Relaxed structures from a DFT study of Mo(cyclo[C(CHCH3)CHCHCHCHCH])(PhEt) adsorbed on Mo(111)

They can include metastable forms and reference structures, such as a clean host or a free molecule. Learned potentials proposed many of the starting structures, and made any amorphous part.

A slab (C16H19Mo109), relaxed in rev-vdW-DF2 with the first 54 atoms held:
144
Lattice="13.3588 0 0 -6.6794 11.5691 0 0 0 27.5" pbc="T T F"
Mo 0 2.571 6
Mo 4.453 2.571 6
Mo 8.906 2.571 6
Mo -2.226 6.427 6
Mo 2.227 6.427 6
Mo 6.679 6.427 6
Mo -4.453 10.284 6
Mo 0 10.284 6
Mo 4.453 10.284 6
Mo 2.227 1.286 6.909
Mo 6.679 1.286 6.909
Mo 11.132 1.286 6.909
Mo 0 5.142 6.909
Mo 4.453 5.142 6.909
Mo 8.906 5.142 6.909
Mo -2.226 8.998 6.909
Mo 2.226 8.998 6.909
Mo 6.679 8.998 6.909
Mo 0 0 7.818
Mo 4.453 0 7.818
Mo 8.906 0 7.818
Mo -2.227 3.856 7.818
Mo 2.226 3.856 7.818
Mo 6.679 3.856 7.818
Mo -4.453 7.713 7.818
Mo 0 7.713 7.818
Mo 4.453 7.713 7.818
Mo 0 2.571 8.727
Mo 4.453 2.571 8.727
Mo 8.906 2.571 8.727
Mo -2.226 6.427 8.727
Mo 2.227 6.427 8.727
Mo 6.679 6.427 8.727
Mo -4.453 10.284 8.727
Mo 0 10.284 8.727
Mo 4.453 10.284 8.727
Mo 2.227 1.286 9.636
Mo 6.679 1.286 9.636
Mo 11.132 1.286 9.636
Mo 0 5.142 9.636
Mo 4.453 5.142 9.636
Mo 8.906 5.142 9.636
Mo -2.226 8.998 9.636
Mo 2.226 8.998 9.636
Mo 6.679 8.998 9.636
Mo 0 0 10.545
Mo 4.453 0 10.545
Mo 8.906 0 10.545
Mo -2.227 3.856 10.545
Mo 2.226 3.856 10.545
Mo 6.679 3.856 10.545
Mo -4.453 7.713 10.545
Mo 0 7.713 10.545
Mo 4.453 7.713 10.545
Mo 0 2.562 11.456
Mo 4.468 2.56 11.474
Mo 8.897 2.563 11.463
Mo -2.229 6.431 11.463
Mo 2.228 6.438 11.466
Mo 6.682 6.415 11.469
Mo -4.452 10.282 11.455
Mo -0.003 10.298 11.477
Mo 4.444 10.289 11.47
Mo 2.232 1.281 12.384
Mo 6.692 1.295 12.399
Mo 11.14 1.277 12.38
Mo 4.45 5.139 12.389
Mo 8.91 5.145 12.379
Mo 0.017 5.15 12.371
Mo -2.23 9.002 12.381
Mo 2.22 9.001 12.389
Mo 6.667 8.991 12.387
Mo 2.241 3.839 13.244
Mo 4.444 0.024 13.318
Mo 8.89 0.033 13.326
Mo 6.693 3.828 13.329
Mo -2.21 3.856 13.256
Mo -0.017 7.718 13.294
Mo 4.462 7.713 13.298
Mo 8.905 7.7 13.294
Mo 6.681 11.558 13.268
Mo 0.007 2.585 14.143
Mo 4.44 2.585 14.214
Mo 8.964 2.607 14.154
Mo -2.226 6.386 14.247
Mo 2.236 6.427 14.242
Mo -4.489 10.27 14.211
Mo 0.007 10.297 14.225
Mo 4.422 10.287 14.243
Mo 6.69 6.379 14.255
Mo 4.429 5.127 15.026
Mo 0.047 5.158 15.014
Mo -2.247 9 15.008
Mo 2.205 8.998 15.013
Mo 6.666 8.968 15.008
Mo 2.176 1.298 15.141
Mo 11.193 1.286 15.076
Mo 8.944 5.168 15.062
Mo 6.651 1.278 15.217
Mo -0.013 7.746 15.736
Mo 4.453 7.711 15.736
Mo 2.189 3.908 15.815
Mo 8.904 7.714 15.758
Mo -2.367 11.458 15.794
Mo 6.636 11.567 15.779
Mo 8.945 0.047 15.908
Mo -2.159 3.855 15.927
Mo 6.747 3.879 15.903
Mo 9.059 2.633 16.722
C 5.935 0.844 17.277
C 7.188 0.13 17.5
C 0.953 1.144 17.515
C 5.932 2.291 17.476
H 4.948 2.767 17.542
C -0.457 1.477 17.585
C 1.977 2.194 17.552
H 0.409 10.611 17.577
H 5.023 0.3 17.69
C -0.875 2.883 17.697
C 0.15 3.886 17.776
C 1.541 3.54 17.872
H 1.255 0.194 17.982
H 2.946 1.89 17.961
H 12.268 0.77 18.138
C 11.103 3.212 18.088
H -0.124 4.879 18.136
C 8.297 0.762 18.208
C 7.047 2.927 18.168
H 3.006 10.658 18.227
H 2.21 4.213 18.424
H 10.62 2.293 18.47
H -2.24 5.372 18.474
C 8.131 2.12 18.664
H 6.859 3.878 18.679
C 2.586 11.41 18.933
C -2.494 4.426 18.982
H 9.801 4.507 19.244
H 10.128 0.424 19.297
H 8.707 2.469 19.525
H 1.106 10.024 19.752
H -1.9 4.371 19.913
C 1.93 10.664 20.102
H 2.661 10.022 20.614
H 1.518 11.374 20.834

A slab (C16H19Mo109), relaxed in rev-vdW-DF2 with the first 54 atoms held:
144
Lattice="13.3588 0 0 -6.6794 11.5691 0 0 0 27.5" pbc="T T F"
Mo 0 2.571 6
Mo 4.453 2.571 6
Mo 8.906 2.571 6
Mo -2.226 6.427 6
Mo 2.227 6.427 6
Mo 6.679 6.427 6
Mo -4.453 10.284 6
Mo 0 10.284 6
Mo 4.453 10.284 6
Mo 2.227 1.286 6.909
Mo 6.679 1.286 6.909
Mo 11.132 1.286 6.909
Mo 0 5.142 6.909
Mo 4.453 5.142 6.909
Mo 8.906 5.142 6.909
Mo -2.226 8.998 6.909
Mo 2.226 8.998 6.909
Mo 6.679 8.998 6.909
Mo 0 0 7.818
Mo 4.453 0 7.818
Mo 8.906 0 7.818
Mo -2.227 3.856 7.818
Mo 2.226 3.856 7.818
Mo 6.679 3.856 7.818
Mo -4.453 7.713 7.818
Mo 0 7.713 7.818
Mo 4.453 7.713 7.818
Mo 0 2.571 8.727
Mo 4.453 2.571 8.727
Mo 8.906 2.571 8.727
Mo -2.226 6.427 8.727
Mo 2.227 6.427 8.727
Mo 6.679 6.427 8.727
Mo -4.453 10.284 8.727
Mo 0 10.284 8.727
Mo 4.453 10.284 8.727
Mo 2.227 1.286 9.636
Mo 6.679 1.286 9.636
Mo 11.132 1.286 9.636
Mo 0 5.142 9.636
Mo 4.453 5.142 9.636
Mo 8.906 5.142 9.636
Mo -2.226 8.998 9.636
Mo 2.226 8.998 9.636
Mo 6.679 8.998 9.636
Mo 0 0 10.545
Mo 4.453 0 10.545
Mo 8.906 0 10.545
Mo -2.227 3.856 10.545
Mo 2.226 3.856 10.545
Mo 6.679 3.856 10.545
Mo -4.453 7.713 10.545
Mo 0 7.713 10.545
Mo 4.453 7.713 10.545
Mo 0.004 2.559 11.469
Mo 4.449 2.573 11.466
Mo 8.906 2.58 11.469
Mo -2.236 6.438 11.473
Mo 2.225 6.428 11.454
Mo 6.682 6.432 11.476
Mo -4.463 10.278 11.463
Mo -0.004 10.281 11.461
Mo 4.471 10.274 11.466
Mo 2.23 1.287 12.383
Mo 6.696 1.291 12.366
Mo 11.133 1.281 12.384
Mo -0.011 5.141 12.392
Mo 4.454 5.135 12.38
Mo 8.905 5.143 12.393
Mo -2.22 9.001 12.382
Mo 2.222 9 12.376
Mo 6.694 9.001 12.393
Mo 2.234 11.563 13.241
Mo 4.47 0.013 13.262
Mo 2.215 3.847 13.292
Mo 6.669 3.832 13.305
Mo -2.209 3.862 13.298
Mo -0.012 7.721 13.288
Mo 4.467 7.717 13.296
Mo 8.888 7.738 13.33
Mo 6.69 11.54 13.323
Mo 4.452 2.525 14.239
Mo 8.93 2.552 14.222
Mo 2.197 6.407 14.215
Mo 6.688 6.424 14.218
Mo -4.408 10.312 14.155
Mo -0.005 10.323 14.196
Mo 4.449 10.287 14.197
Mo 0.003 2.537 14.262
Mo -2.252 6.443 14.263
Mo 11.11 1.264 15.021
Mo -0.015 5.147 15.015
Mo 4.436 5.131 15.006
Mo 8.897 5.119 15.013
Mo 2.228 8.998 15.012
Mo 2.26 1.308 15.063
Mo 6.744 1.255 15.116
Mo -2.192 9.023 15.065
Mo 6.647 8.974 15.212
Mo -2.21 3.86 15.739
Mo 6.676 3.925 15.736
Mo 2.21 3.873 15.751
Mo 4.276 7.601 15.783
Mo 0.007 7.736 15.751
Mo 2.265 11.544 15.831
Mo 0.05 0.02 15.897
Mo -4.414 7.762 15.914
Mo -2.194 11.553 15.969
Mo -4.358 10.352 16.732
C 5.893 8.546 17.255
C 6.104 1.015 17.533
C 7.577 1.122 17.46
H 7.042 6.74 17.532
C 7.144 7.829 17.463
C 5.886 9.989 17.458
H 4.895 10.451 17.514
H 7.988 2.117 17.663
H 4.973 8.008 17.662
H 5.588 1.93 17.836
C 8.376 0.004 17.956
C -1.161 11.327 17.957
H -3.672 6.822 18.132
C -0.322 10.179 18.087
C 1.07 10.303 18.129
C 8.254 8.461 18.177
C 6.991 10.62 18.168
C -2.605 11.273 18.24
H -0.793 9.223 18.342
H 9.34 0.208 18.439
H 1.675 9.452 18.45
H 3.594 1.83 18.462
C -5.29 9.803 18.664
H -2.813 10.306 18.723
H -6.565 11.56 18.695
C -4.11 7.542 18.865
C 3.483 0.884 19.012
H 2.402 0.76 19.171
H -3.258 8.136 19.235
H -4.73 10.132 19.541
H 7.814 6.086 19.642
H 3.967 1 20
C 8.624 6.733 20.009
H 9.377 6.091 20.488
H 8.202 7.404 20.773

A slab (C16H19Mo109), relaxed in rev-vdW-DF2 with the first 54 atoms held:
144
Lattice="13.3588 0 0 -6.6794 11.5691 0 0 0 27.5" pbc="T T F"
Mo 0 2.571 6
Mo 4.453 2.571 6
Mo 8.906 2.571 6
Mo -2.226 6.427 6
Mo 2.227 6.427 6
Mo 6.679 6.427 6
Mo -4.453 10.284 6
Mo 0 10.284 6
Mo 4.453 10.284 6
Mo 2.227 1.286 6.909
Mo 6.679 1.286 6.909
Mo 11.132 1.286 6.909
Mo 0 5.142 6.909
Mo 4.453 5.142 6.909
Mo 8.906 5.142 6.909
Mo -2.226 8.998 6.909
Mo 2.226 8.998 6.909
Mo 6.679 8.998 6.909
Mo 0 0 7.818
Mo 4.453 0 7.818
Mo 8.906 0 7.818
Mo -2.227 3.856 7.818
Mo 2.226 3.856 7.818
Mo 6.679 3.856 7.818
Mo -4.453 7.713 7.818
Mo 0 7.713 7.818
Mo 4.453 7.713 7.818
Mo 0 2.571 8.727
Mo 4.453 2.571 8.727
Mo 8.906 2.571 8.727
Mo -2.226 6.427 8.727
Mo 2.227 6.427 8.727
Mo 6.679 6.427 8.727
Mo -4.453 10.284 8.727
Mo 0 10.284 8.727
Mo 4.453 10.284 8.727
Mo 2.227 1.286 9.636
Mo 6.679 1.286 9.636
Mo 11.132 1.286 9.636
Mo 0 5.142 9.636
Mo 4.453 5.142 9.636
Mo 8.906 5.142 9.636
Mo -2.226 8.998 9.636
Mo 2.226 8.998 9.636
Mo 6.679 8.998 9.636
Mo 0 0 10.545
Mo 4.453 0 10.545
Mo 8.906 0 10.545
Mo -2.227 3.856 10.545
Mo 2.226 3.856 10.545
Mo 6.679 3.856 10.545
Mo -4.453 7.713 10.545
Mo 0 7.713 10.545
Mo 4.453 7.713 10.545
Mo -0.003 2.566 11.464
Mo 4.456 2.572 11.468
Mo 8.916 2.562 11.468
Mo -2.227 6.419 11.465
Mo 2.216 6.426 11.467
Mo 6.682 6.428 11.47
Mo -4.467 10.296 11.472
Mo 0.002 10.287 11.453
Mo 4.456 10.288 11.479
Mo 2.233 1.291 12.383
Mo 6.684 1.288 12.38
Mo 11.152 1.279 12.394
Mo -0.004 5.15 12.383
Mo 8.906 5.134 12.379
Mo 4.455 5.153 12.359
Mo -2.241 8.999 12.38
Mo 2.228 8.996 12.383
Mo 6.672 8.996 12.403
Mo 4.442 0.006 13.294
Mo 13.343 0.02 13.332
Mo 11.141 3.823 13.307
Mo 2.256 3.88 13.284
Mo 6.675 3.853 13.292
Mo -4.445 7.725 13.294
Mo -0.016 7.718 13.28
Mo 4.439 7.677 13.277
Mo 2.252 11.566 13.297
Mo 0.046 2.603 14.141
Mo 4.446 2.593 14.229
Mo 8.937 2.556 14.201
Mo -2.243 6.396 14.244
Mo 2.226 6.43 14.194
Mo 6.685 6.448 14.205
Mo 4.464 10.241 14.232
Mo -0.023 10.279 14.216
Mo -4.486 10.306 14.258
Mo 6.696 1.28 15.011
Mo 8.895 5.128 15.009
Mo 0 5.193 15.032
Mo -2.242 8.997 15.005
Mo 2.203 9 15.019
Mo 6.663 8.977 15.037
Mo 2.273 1.324 15.063
Mo 4.546 5.135 15.116
Mo 11.123 1.256 15.209
Mo -4.428 7.733 15.737
Mo -0.05 7.745 15.746
Mo -2.228 11.566 15.747
Mo 6.802 3.808 15.77
Mo 2.079 11.482 15.789
Mo 0.061 0.065 15.914
Mo -2.19 3.88 15.895
Mo 2.207 3.92 15.939
Mo 4.372 7.719 15.872
Mo 0.093 2.701 16.7
C 10.407 0.841 17.285
C 5.291 4.997 17.257
C 11.667 0.139 17.496
C 10.386 2.278 17.502
C 3.937 4.442 17.456
H 9.392 2.734 17.565
H 4.902 10.619 17.584
H 9.491 0.291 17.68
H 3.892 3.382 17.749
H 6.09 4.305 17.67
C 5.499 6.387 17.669
C 2.838 5.293 17.821
H 6.52 6.727 17.844
C 3.067 6.723 17.892
H 0.151 6.29 17.96
H -5.771 10.77 18.035
C 1.575 4.647 18.142
C 4.409 7.178 18.072
C 12.791 0.799 18.164
C 11.492 2.935 18.178
H 2.257 7.37 18.223
H 4.592 8.163 18.52
C -0.744 2.148 18.645
H 1.746 3.742 18.749
H -2.092 3.862 18.713
C 0.485 5.535 18.701
C -6.194 11.476 18.796
H -0.411 4.973 18.981
H 1.339 0.526 19.115
H -0.143 2.5 19.488
H 0.836 6.082 19.597
H 5.814 9.978 19.644
C 6.631 10.641 19.966
H 7.427 10.012 20.391
H 6.24 11.292 20.761
